Relaxed structures: Ca6AlSnO2

Biaxial strain was applied to Ca6AlSnO2 in the (001) plane. Positive strain is tensile. The atoms and the rest of the lattice relaxed, so that the only stress is the imposed one.

Ca6AlSnO2 (Fm-3m), relaxed in SOGGA (VASP):
{"group": "Fm-3m", "cell": {"a": 9.555}, "sites": [["Al", "4b", 0, 0, 0.5], ["Ca", "24d", 0, 0.25, 0.25], ["O", "8c", 0.25, 0.25, 0.25], ["Sn", "4a", 0, 0, 0]]}

Ca6AlSnO2 (Fm-3m), -1.5% biaxial strain in the (001) plane, relaxed in r2SCAN (VASP):
{"group": "I4/mmm", "cell": {"a": 6.723, "c": 9.792}, "sites": [["Al", "2b", 0, 0, 0.5], ["Ca", "4c", 0, 0.5, 0], ["Ca", "8f", 0.25, 0.25, 0.25], ["O", "4d", 0, 0.5, 0.25], ["Sn", "2a", 0, 0, 0]]}

Ca6AlSnO2 (Fm-3m), -1.5% biaxial strain in the (001) plane, relaxed in PBEsol (VASP):
{"group": "I4/mmm", "cell": {"a": 6.661, "c": 9.705}, "sites": [["Al", "2b", 0, 0, 0.5], ["Ca", "4c", 0, 0.5, 0], ["Ca", "8f", 0.25, 0.25, 0.25], ["O", "4d", 0, 0.5, 0.25], ["Sn", "2a", 0, 0, 0]]}

Ca6AlSnO2 (Fm-3m), -1.5% biaxial strain in the (001) plane, relaxed in SOGGA (VASP):
{"group": "I4/mmm", "cell": {"a": 6.655, "c": 9.698}, "sites": [["Al", "2b", 0, 0, 0.5], ["Ca", "4c", 0, 0.5, 0], ["Ca", "8f", 0.25, 0.25, 0.25], ["O", "4d", 0, 0.5, 0.25], ["Sn", "2a", 0, 0, 0]]}

Ca6AlSnO2 (Fm-3m), +1.5% biaxial strain in the (001) plane, relaxed in r2SCAN (VASP):
{"group": "I4/mmm", "cell": {"a": 6.928, "c": 9.5}, "sites": [["Al", "2b", 0, 0, 0.5], ["Ca", "4c", 0, 0.5, 0], ["Ca", "8f", 0.25, 0.25, 0.25], ["O", "4d", 0, 0.5, 0.25], ["Sn", "2a", 0, 0, 0]]}

Ca6AlSnO2 (Fm-3m), +1.5% biaxial strain in the (001) plane, relaxed in PBEsol (VASP):
{"group": "I4/mmm", "cell": {"a": 6.864, "c": 9.413}, "sites": [["Al", "2b", 0, 0, 0.5], ["Ca", "4c", 0, 0.5, 0], ["Ca", "8f", 0.25, 0.25, 0.25], ["O", "4d", 0, 0.5, 0.25], ["Sn", "2a", 0, 0, 0]]}

Ca6AlSnO2 (Fm-3m), +1.5% biaxial strain in the (001) plane, relaxed in SOGGA (VASP):
{"group": "I4/mmm", "cell": {"a": 6.858, "c": 9.401}, "sites": [["Al", "2b", 0, 0, 0.5], ["Ca", "4c", 0, 0.5, 0], ["Ca", "8f", 0.25, 0.25, 0.25], ["O", "4d", 0, 0.5, 0.25], ["Sn", "2a", 0, 0, 0]]}

Ca6AlSnO2 (Fm-3m), +3% biaxial strain in the (001) plane, relaxed in r2SCAN (VASP):
{"group": "I4/mmm", "cell": {"a": 7.03, "c": 9.366}, "sites": [["Al", "2b", 0, 0, 0.5], ["Ca", "4c", 0, 0.5, 0], ["Ca", "8f", 0.25, 0.25, 0.25], ["O", "4d", 0, 0.5, 0.25], ["Sn", "2a", 0, 0, 0]]}

Ca6AlSnO2 (Fm-3m), +3% biaxial strain in the (001) plane, relaxed in PBEsol (VASP):
{"group": "I4/mmm", "cell": {"a": 6.966, "c": 9.281}, "sites": [["Al", "2b", 0, 0, 0.5], ["Ca", "4c", 0, 0.5, 0], ["Ca", "8f", 0.25, 0.25, 0.25], ["O", "4d", 0, 0.5, 0.25], ["Sn", "2a", 0, 0, 0]]}

Ca6AlSnO2 (Fm-3m), +3% biaxial strain in the (001) plane, relaxed in SOGGA (VASP):
{"group": "I4/mmm", "cell": {"a": 6.959, "c": 9.269}, "sites": [["Al", "2b", 0, 0, 0.5], ["Ca", "4c", 0, 0.5, 0], ["Ca", "8f", 0.25, 0.25, 0.25], ["O", "4d", 0, 0.5, 0.25], ["Sn", "2a", 0, 0, 0]]}

Ca6AlSnO2 (Fm-3m), +3% biaxial strain in the (001) plane, other dimensions held, relaxed in r2SCAN (VASP):
{"group": "I4/mmm", "cell": {"a": 7.03, "c": 9.653}, "sites": [["Al", "2b", 0, 0, 0.5], ["Ca", "4c", 0, 0.5, 0], ["Ca", "8f", 0.25, 0.25, 0.25], ["O", "4d", 0, 0.5, 0.25], ["Sn", "2a", 0, 0, 0]]}

Ca6AlSnO2 (Fm-3m), +3% biaxial strain in the (001) plane, other dimensions held, relaxed in PBEsol (VASP):
{"group": "I4/mmm", "cell": {"a": 6.966, "c": 9.564}, "sites": [["Al", "2b", 0, 0, 0.5], ["Ca", "4c", 0, 0.5, 0], ["Ca", "8f", 0.25, 0.25, 0.25], ["O", "4d", 0, 0.5, 0.25], ["Sn", "2a", 0, 0, 0]]}

Ca6AlSnO2 (Fm-3m), +3% biaxial strain in the (001) plane, other dimensions held, relaxed in SOGGA (VASP):
{"group": "I4/mmm", "cell": {"a": 6.959, "c": 9.555}, "sites": [["Al", "2b", 0, 0, 0.5], ["Ca", "4c", 0, 0.5, 0], ["Ca", "8f", 0.25, 0.25, 0.25], ["O", "4d", 0, 0.5, 0.25], ["Sn", "2a", 0, 0, 0]]}
